Relaxed point defects in SnSr3Se4 (I-43m)

Each is one defect in a periodic cell, named by the atoms that it adds and removes. Nearby atoms may have rearranged, and its site needn't be the most stable one. Unless it was free, the lattice is the bulk crystal's, which may come from another functional.

As in place of one Se atom (AsSe31Sn8Sr24, charge +3), loosely relaxed in HSE06:
64
Lattice="0 0 -12.4567 0 12.4567 0 12.4567 0 0" pbc="T T T"
Se 10.931 1.419 -11.039
Se 10.892 8.103 -10.954
Sn 10.903 10.931 -10.969
Se 4.627 1.551 -10.907
Sr 7.778 1.602 -10.856
Se 1.516 4.649 -10.891
Sr 10.883 4.63 -10.856
Sr 4.671 4.701 -10.862
Se 7.807 4.698 -10.875
Sr 1.569 7.812 -10.887
Se 4.663 7.834 -10.877
Sr 7.749 7.786 -10.879
Sr 4.6 10.911 -10.915
Se 8.086 10.933 -10.911
Se 1.266 10.957 -10.921
Sn 1.565 1.632 -10.827
Se 10.888 10.939 -8.208
Se 1.516 1.567 -7.809
Sr 4.671 1.596 -7.757
Se 7.808 1.582 -7.76
Sr 10.883 1.604 -7.829
Sr 1.591 4.705 -7.753
Se 10.877 4.668 -7.79
Se 1.56 7.81 -7.784
Sn 4.668 7.775 -7.766
Se 7.75 7.759 -7.757
Sr 10.873 7.763 -7.784
Sr 1.581 10.903 -7.79
Se 4.658 10.891 -7.819
Sr 7.731 10.88 -7.786
Se 4.714 4.721 -7.737
Sn 7.72 4.712 -7.746
Sr 7.749 1.579 -4.671
Sn 4.668 4.693 -4.683
Se 7.75 4.701 -4.699
Sr 10.873 4.675 -4.692
Sn 7.718 7.746 -4.711
Sr 1.582 7.786 -4.672
Se 4.706 7.751 -4.706
Se 10.873 7.797 -4.662
Sr 4.663 10.878 -4.667
Se 7.817 10.877 -4.699
Sr 10.881 10.859 -4.685
Sr 1.57 1.572 -4.645
Se 4.664 1.58 -4.624
Se 1.561 4.674 -4.648
Se 1.493 10.919 -4.638
Se 10.893 1.502 -4.356
Se 4.658 4.639 -1.567
Sr 1.579 4.669 -1.555
Sr 7.734 4.673 -1.578
Sr 4.663 7.791 -1.58
Se 7.816 7.76 -1.581
Sr 10.881 7.776 -1.599
Sr 7.795 10.862 -1.597
Se 1.267 1.537 -1.5
Sr 4.601 1.543 -1.547
Se 8.087 1.546 -1.525
Sn 10.903 1.489 -1.527
Se 10.889 4.249 -1.518
Se 1.494 7.821 -1.54
Sn 1.487 10.934 -1.523
Se 4.745 10.922 -1.536
As 11.042 11.247 -1.212

As in place of one Se atom (AsSe31Sn8Sr24, charge +2, atomic moments summing to 0.6 μB), relaxed in HSE06:
64
Lattice="0 0 -12.4567 0 12.4567 0 12.4567 0 0" pbc="T T T"
Se 10.927 1.34 -10.959
Se 1.335 10.929 -10.961
Se 4.621 1.537 -10.906
Sn 1.592 1.601 -10.872
Sr 7.782 1.583 -10.892
Se 1.535 4.624 -10.906
Sr 10.891 4.614 -10.902
Sr 4.683 4.685 -10.883
Se 7.812 4.679 -10.883
Sr 1.578 7.786 -10.891
Se 4.674 7.815 -10.882
Sr 7.764 7.769 -10.888
Se 10.905 8.052 -10.919
Sr 4.624 10.895 -10.901
Se 8.046 10.909 -10.921
Sn 10.908 10.899 -10.947
Se 10.905 10.907 -8.215
Se 1.545 1.549 -7.822
Sr 4.679 1.594 -7.768
Se 7.797 1.578 -7.786
Sr 10.895 1.597 -7.793
Sr 1.588 4.684 -7.766
Se 4.716 4.72 -7.758
Sn 7.747 4.69 -7.761
Se 10.881 4.672 -7.814
Sr 10.875 7.747 -7.784
Se 1.572 7.802 -7.786
Sn 4.688 7.751 -7.762
Se 7.753 7.759 -7.767
Sr 1.593 10.899 -7.792
Se 4.668 10.886 -7.812
Sr 7.745 10.879 -7.787
Sr 1.561 1.567 -4.658
Se 4.67 1.583 -4.658
Sr 7.78 1.588 -4.671
Se 1.579 4.674 -4.657
Sn 4.676 4.678 -4.672
Se 7.753 4.71 -4.715
Sr 10.879 4.67 -4.677
Sn 7.742 7.749 -4.696
Sr 1.582 7.782 -4.672
Se 4.706 7.758 -4.715
Se 10.875 7.823 -4.688
Sr 4.666 10.883 -4.678
Se 7.817 10.879 -4.687
Se 10.906 1.511 -4.614
Se 1.508 10.91 -4.606
Sr 10.886 10.891 -4.62
Sr 4.652 1.56 -1.565
Sr 1.555 4.654 -1.566
Se 4.657 4.662 -1.588
Sr 7.772 4.67 -1.59
Sr 4.665 7.775 -1.59
Se 7.782 7.79 -1.592
Sr 10.88 7.773 -1.591
Sr 7.761 10.887 -1.59
Se 1.455 1.451 -1.505
Se 7.858 1.539 -1.54
Sn 10.927 1.516 -1.493
Se 10.897 4.647 -1.538
Se 1.534 7.87 -1.54
Sn 1.504 10.932 -1.494
Se 4.626 10.899 -1.538
As 11.114 11.117 -1.172

As in place of one Se atom (AsSe31Sn8Sr24, charge +1), loosely relaxed in HSE06:
64
Lattice="0 0 -12.4567 0 12.4567 0 12.4567 0 0" pbc="T T T"
Sn 1.589 1.609 -10.951
Sn 10.917 10.893 -10.987
Se 10.918 1.328 -10.93
Se 4.628 1.545 -10.906
Sr 7.783 1.569 -10.904
Se 1.539 4.629 -10.905
Sr 10.893 4.616 -10.926
Sr 4.681 4.682 -10.895
Se 7.807 4.675 -10.881
Sr 1.565 7.785 -10.903
Se 4.667 7.81 -10.881
Sr 7.764 7.772 -10.895
Se 10.894 8.012 -10.893
Se 1.31 10.915 -10.937
Sr 4.643 10.9 -10.932
Se 7.994 10.9 -10.895
Se 10.885 10.892 -8.229
Se 1.546 1.552 -7.808
Sr 4.665 1.592 -7.778
Se 7.788 1.579 -7.79
Sr 10.902 1.583 -7.801
Sr 1.586 4.671 -7.772
Se 4.714 4.719 -7.768
Sn 7.75 4.684 -7.762
Se 10.875 4.666 -7.817
Sr 10.871 7.742 -7.784
Se 1.57 7.793 -7.794
Sn 4.684 7.755 -7.765
Se 7.747 7.755 -7.77
Sr 1.578 10.906 -7.804
Se 4.66 10.882 -7.819
Sr 7.738 10.877 -7.791
Se 10.903 1.504 -4.668
Se 4.678 1.592 -4.673
Sr 7.788 1.584 -4.67
Se 1.585 4.682 -4.672
Sn 4.676 4.676 -4.665
Se 7.756 4.707 -4.72
Sr 10.885 4.664 -4.659
Sr 1.579 7.793 -4.673
Se 4.706 7.763 -4.72
Sn 7.749 7.761 -4.682
Se 10.873 7.822 -4.697
Se 1.499 10.908 -4.677
Sr 4.658 10.889 -4.661
Se 7.816 10.875 -4.7
Sr 1.559 1.564 -4.636
Sr 10.891 10.894 -4.615
Sr 4.663 1.546 -1.568
Sr 1.544 4.665 -1.57
Se 4.672 4.676 -1.599
Sr 7.795 4.674 -1.593
Sr 4.671 7.801 -1.595
Se 7.782 7.785 -1.599
Sr 10.898 7.797 -1.577
Sr 7.792 10.902 -1.577
Sn 10.909 1.446 -1.482
Se 1.548 1.554 -1.487
Se 7.838 1.552 -1.546
Se 10.898 4.73 -1.543
Se 1.548 7.84 -1.545
Sn 1.432 10.909 -1.477
Se 4.727 10.902 -1.548
As 11.004 11.008 -1.186

As in place of one Se atom (AsSe31Sn8Sr24, atomic moments summing to 0.6 μB), relaxed in HSE06:
64
Lattice="0 0 -12.4567 0 12.4567 0 12.4567 0 0" pbc="T T T"
Se 1.529 10.929 -11.03
Sn 10.936 10.918 -11.038
Sn 1.525 1.577 -10.887
Se 4.651 1.558 -10.907
Sr 7.817 1.558 -10.908
Se 10.954 1.551 -10.916
Se 1.553 4.635 -10.911
Sr 4.677 4.669 -10.88
Se 7.784 4.681 -10.879
Sr 10.894 4.663 -10.931
Sr 1.556 7.799 -10.91
Se 4.674 7.785 -10.878
Sr 7.791 7.795 -10.891
Se 10.908 7.824 -10.906
Sr 4.661 10.906 -10.925
Se 7.811 10.906 -10.932
Sr 10.894 1.535 -7.803
Se 1.553 1.554 -7.831
Sr 4.676 1.584 -7.796
Se 7.784 1.585 -7.785
Sr 1.571 4.68 -7.785
Se 4.7 4.711 -7.753
Sn 7.781 4.685 -7.78
Se 10.863 4.672 -7.794
Se 1.583 7.796 -7.791
Sn 4.686 7.768 -7.78
Se 7.742 7.751 -7.765
Sr 10.871 7.805 -7.789
Sr 1.526 10.9 -7.81
Se 4.658 10.872 -7.8
Sr 7.804 10.878 -7.8
Se 10.9 10.898 -7.733
Sr 1.556 1.556 -4.667
Se 4.674 1.586 -4.68
Sr 7.791 1.575 -4.67
Se 1.583 4.674 -4.67
Sn 4.686 4.685 -4.699
Se 7.742 4.7 -4.714
Sr 10.871 4.676 -4.66
Se 4.694 7.749 -4.717
Sr 1.564 7.791 -4.672
Sn 7.781 7.775 -4.689
Se 10.86 7.78 -4.686
Sr 4.66 10.876 -4.677
Se 7.766 10.869 -4.677
Sr 10.893 10.902 -4.664
Se 10.908 1.559 -4.642
Se 1.554 10.909 -4.587
Sr 4.662 1.54 -1.56
Se 7.812 1.533 -1.559
Sr 1.526 4.657 -1.566
Se 4.658 4.665 -1.592
Sr 7.804 4.665 -1.586
Se 10.899 4.73 -1.567
Sr 4.658 7.788 -1.589
Se 7.765 7.789 -1.596
Sr 10.894 7.8 -1.564
Se 1.555 7.875 -1.556
Se 4.562 10.893 -1.572
Sr 7.756 10.894 -1.571
Se 1.529 1.434 -1.536
Sn 10.934 1.43 -1.546
Sn 1.385 10.959 -1.512
As 11.093 11.004 -1.461
